Relaxed structures from a DFT study of the Si adatom on Pd/Si-terminated Fe2P-type Pd2Si(0001)

They can include metastable forms and reference structures, such as a clean host or a free molecule. Learned potentials proposed many of the starting structures, and made any amorphous part.

A slab (Pd54Si28), relaxed in r2SCAN with the first 39 atoms held:
82
Lattice="9.7071 -5.6044 0 9.7071 5.6044 0 0 0 24" pbc="T T F"
Pd 10.98 -3.399 6.5
Pd 7.745 -2.206 6.5
Pd 14.216 -2.206 6.5
Si 0 0 6.5
Pd 3.925 0 6.5
Si 6.471 0 6.5
Pd 10.396 0 6.5
Si 12.943 0 6.5
Pd 16.867 0 6.5
Pd 7.745 2.206 6.5
Pd 14.216 2.206 6.5
Pd 10.98 3.399 6.5
Pd 8.851 -4.121 8.251
Si 6.471 -3.736 8.251
Si 3.236 -1.868 8.251
Si 9.707 -1.868 8.251
Pd 5.615 -1.483 8.251
Pd 12.086 -1.483 8.251
Pd 1.713 0 8.251
Pd 8.184 0 8.251
Pd 14.656 0 8.251
Pd 5.615 1.483 8.251
Pd 12.086 1.483 8.251
Si 3.236 1.868 8.251
Si 9.707 1.868 8.251
Si 6.471 3.736 8.251
Pd 8.851 4.121 8.251
Pd 10.98 -3.399 10.001
Pd 7.745 -2.206 10.001
Pd 14.216 -2.206 10.001
Si 0 0 10.001
Pd 3.925 0 10.001
Si 6.471 0 10.001
Pd 10.396 0 10.001
Si 12.943 0 10.001
Pd 16.867 0 10.001
Pd 7.745 2.206 10.001
Pd 14.216 2.206 10.001
Pd 10.98 3.399 10.001
Si 6.473 -3.735 11.693
Si 12.93 -3.732 11.663
Si 3.236 -1.866 11.693
Si 9.717 -1.877 11.662
Pd 12.096 -1.467 11.73
Si 9.704 1.865 11.674
Si 6.47 3.732 11.674
Pd 8.864 -4.119 11.753
Pd 5.618 -1.479 11.806
Pd 1.708 0.012 11.753
Pd 8.177 -0.014 11.769
Pd 14.651 -0.021 11.799
Pd 5.607 1.47 11.769
Pd 12.071 1.469 11.799
Pd 8.855 4.128 11.775
Pd 10.986 -3.388 13.506
Pd 14.079 -2.26 13.534
Pd 10.417 -0.146 13.535
Pd 3.906 0.064 13.549
Pd 16.919 0.079 13.502
Pd 7.721 2.161 13.46
Pd 14.2 2.176 13.517
Pd 11.022 3.482 13.502
Si 9.725 -5.573 13.589
Pd 7.81 -2.19 13.55
Si 6.468 -0.007 13.609
Si 12.917 -0.045 13.616
Si 16.153 -1.863 14.784
Si 9.724 1.849 14.787
Si 6.495 -3.719 14.937
Si 3.239 -1.84 14.937
Si 12.922 -3.721 15.162
Si 9.731 -1.878 15.163
Pd 5.583 -1.538 15.212
Pd 8.26 0.019 15.238
Pd 14.739 -0.012 15.192
Pd 12.035 1.549 15.193
Pd 5.594 1.559 15.237
Pd 8.791 4.018 15.17
Pd 8.858 -4.144 15.334
Pd 1.69 -0.006 15.334
Pd 12.085 -1.486 15.417
Si 10.917 -3.51 16.578

A slab (Pd54Si28), relaxed in r2SCAN with the first 39 atoms held:
82
Lattice="9.7071 -5.6044 0 9.7071 5.6044 0 0 0 24" pbc="T T F"
Pd 10.98 -3.399 6.5
Pd 7.745 -2.206 6.5
Pd 14.216 -2.206 6.5
Si 0 0 6.5
Pd 3.925 0 6.5
Si 6.471 0 6.5
Pd 10.396 0 6.5
Si 12.943 0 6.5
Pd 16.867 0 6.5
Pd 7.745 2.206 6.5
Pd 14.216 2.206 6.5
Pd 10.98 3.399 6.5
Pd 8.851 -4.121 8.251
Si 6.471 -3.736 8.251
Si 3.236 -1.868 8.251
Si 9.707 -1.868 8.251
Pd 5.615 -1.483 8.251
Pd 12.086 -1.483 8.251
Pd 1.713 0 8.251
Pd 8.184 0 8.251
Pd 14.656 0 8.251
Pd 5.615 1.483 8.251
Pd 12.086 1.483 8.251
Si 3.236 1.868 8.251
Si 9.707 1.868 8.251
Si 6.471 3.736 8.251
Pd 8.851 4.121 8.251
Pd 10.98 -3.399 10.001
Pd 7.745 -2.206 10.001
Pd 14.216 -2.206 10.001
Si 0 0 10.001
Pd 3.925 0 10.001
Si 6.471 0 10.001
Pd 10.396 0 10.001
Si 12.943 0 10.001
Pd 16.867 0 10.001
Pd 7.745 2.206 10.001
Pd 14.216 2.206 10.001
Pd 10.98 3.399 10.001
Si 12.937 -3.727 11.74
Si 3.237 -1.859 11.678
Si 9.722 -1.874 11.652
Si 16.174 -1.869 11.66
Pd 12.111 -1.47 11.731
Pd 1.696 0.022 11.728
Si 9.712 1.863 11.685
Si 16.175 1.859 11.716
Pd 8.861 -4.108 11.763
Pd 5.626 -1.487 11.781
Pd 8.183 -0.015 11.754
Pd 14.647 -0.031 11.828
Pd 5.603 1.487 11.756
Pd 12.088 1.469 11.802
Pd 8.854 4.127 11.771
Pd 7.687 2.17 13.43
Pd 11.017 -3.396 13.508
Pd 10.431 -0.139 13.486
Pd 3.902 0.045 13.472
Pd 16.916 0.089 13.518
Pd 14.205 2.222 13.54
Pd 11.048 3.498 13.483
Si 9.705 -5.581 13.569
Pd 7.765 -2.184 13.551
Si 12.94 -0.06 13.618
Si 6.481 -0.012 13.573
Pd 13.946 -2.381 13.661
Si 16.058 -1.893 14.735
Si 9.715 1.868 14.731
Si 6.493 -3.691 14.956
Si 3.219 -1.838 15.041
Si 9.755 -1.847 15.117
Pd 8.745 4 15.137
Pd 8.306 0.03 15.229
Pd 14.734 0 15.182
Pd 12.017 1.562 15.18
Pd 8.915 -4.071 15.291
Pd 5.581 -1.454 15.279
Pd 5.737 1.466 15.287
Pd 1.569 -0.076 15.381
Pd 12.03 -1.331 15.465
Si 11.447 -3.491 16.101
Si 3.852 0.354 16.069
